Relaxed crystal structures

CsKTa2S6 (P1), relaxed in r2SCAN:
{"group": "P1", "cell": {"a": 7.478, "b": 7.476, "c": 6.249, "alpha": 94.81, "beta": 84.68, "gamma": 122.3}, "sites": [["K", "1a", 0.34, 0.66, 0.75], ["Cs", "1a", 0.6986, 0.3043, 0.3415], ["Ta", "1a", 0.0615, -0.0569, 0.1325], ["Ta", "1a", 0.9764, 1.0267, 0.6519], ["S", "1a", 0.2192, 0.7857, 0.2336], ["S", "1a", 0.1987, 0.2582, 0.3558], ["S", "1a", 0.7457, 0.805, 0.3603], ["S", "1a", 0.8185, 0.1838, 0.8152], ["S", "1a", 0.8349, 0.7116, 0.8428], ["S", "1a", 0.2923, 0.1696, 0.8378]]}

CsKV2S6 (P1), relaxed in r2SCAN:
{"group": "P1", "cell": {"a": 7.353, "b": 7.226, "c": 5.898, "alpha": 92.5, "beta": 86.01, "gamma": 121.64}, "sites": [["K", "1a", 0.34, 0.66, 0.75], ["Cs", "1a", 0.7171, 0.3232, 0.3242], ["V", "1a", 0.0901, 0.9739, 0.1359], ["V", "1a", 0.9671, 0.0032, 0.6502], ["S", "1a", 0.2342, 0.8113, 0.2451], ["S", "1a", 0.2108, 0.2659, 0.3436], ["S", "1a", 0.7701, 0.8295, 0.3374], ["S", "1a", 0.8187, 0.1584, 0.8041], ["S", "1a", 0.8462, 0.7096, 0.8448], ["S", "1a", 0.2881, 0.1601, 0.8126]]}

CsKTa2S6 (R3m), relaxed in r2SCAN:
{"group": "R3m", "cell": {"a": 6.948, "c": 17.37}, "sites": [["Cs", "3a", 0, 0, 0], ["K", "3a", 0, 0, 0.5004], ["Ta", "3a", 0, 0, 0.2305], ["Ta", "3a", 0, 0, 0.7307], ["S", "9b", 0.1641, 0.8359, 0.3383], ["S", "9b", 0.1648, 0.8352, 0.8373]]}

KCu2GaS3 (Ama2), relaxed in r2SCAN:
{"group": "Ama2", "cell": {"a": 6.579, "b": 9.291, "c": 9.324}, "sites": [["K", "4b", 0.25, 0.2269, 0], ["Cu", "4a", 0, 0, 0.2547], ["Cu", "4b", 0.25, 0.3716, 0.369], ["Ga", "4b", 0.25, 0.1272, 0.6096], ["S", "4a", 0, 0, 0.7408], ["S", "4b", 0.25, 0.1241, 0.3685], ["S", "4b", 0.25, 0.3727, 0.6233]]}

Cs2K2Nb4S11 (C2), relaxed in r2SCANh:
{"group": "C2", "cell": {"a": 7.352, "b": 12.535, "c": 12.095, "beta": 90.16}, "sites": [["Cs", "2a", 0, 0, 0], ["Cs", "2b", 0, 0.0049, 0.5], ["K", "4c", 0.0014, 0.675, 0.7856], ["Nb", "4c", 0.0042, 0.3408, 0.1121], ["Nb", "4c", 0.0071, 0.3126, 0.6483], ["S", "2a", 0, 0.4997, 0], ["S", "4c", 0.0401, 0.1697, 0.7598], ["S", "4c", 0.1998, 0.4318, 0.743], ["S", "4c", 0.2201, 0.2852, 0.5001], ["S", "4c", 0.2345, 0.2589, 0.9988], ["S", "4c", 0.2462, 0.3884, 0.251]]}

K2Hg6S7 (P-421m), relaxed in r2SCAN:
{"group": "P-42_1m", "cell": {"a": 13.927, "c": 4.111}, "sites": [["K", "4e", 0.1717, 0.6717, 0.2659], ["Hg", "8f", 0.0671, 0.1599, 0.2588], ["Hg", "4e", 0.4024, 0.9024, 0.2296], ["S", "8f", 0.197, 0.0367, 0.2488], ["S", "4e", 0.3139, 0.8139, 0.8417], ["S", "2c", 0, 0.5, 0.4303]]}

CsKMo2S6 (P1), relaxed in r2SCAN:
{"group": "P1", "cell": {"a": 7.388, "b": 6.63, "c": 6.255, "alpha": 92.75, "beta": 89.55, "gamma": 111.27}, "sites": [["K", "1a", 0.34, 0.66, 0.74], ["Cs", "1a", 0.6771, 0.2583, 0.1636], ["Mo", "1a", 0.0464, 0.9052, 0.2298], ["Mo", "1a", 0.9808, 0.0531, 0.6545], ["S", "1a", 0.1594, 0.6482, 0.2357], ["S", "1a", 0.2577, 0.1798, 0.4484], ["S", "1a", 0.7636, 0.7884, 0.4318], ["S", "1a", 0.8847, 0.3236, 0.6674], ["S", "1a", 0.8112, 0.8231, 0.9379], ["S", "1a", 0.2179, 0.1205, 0.9374]]}
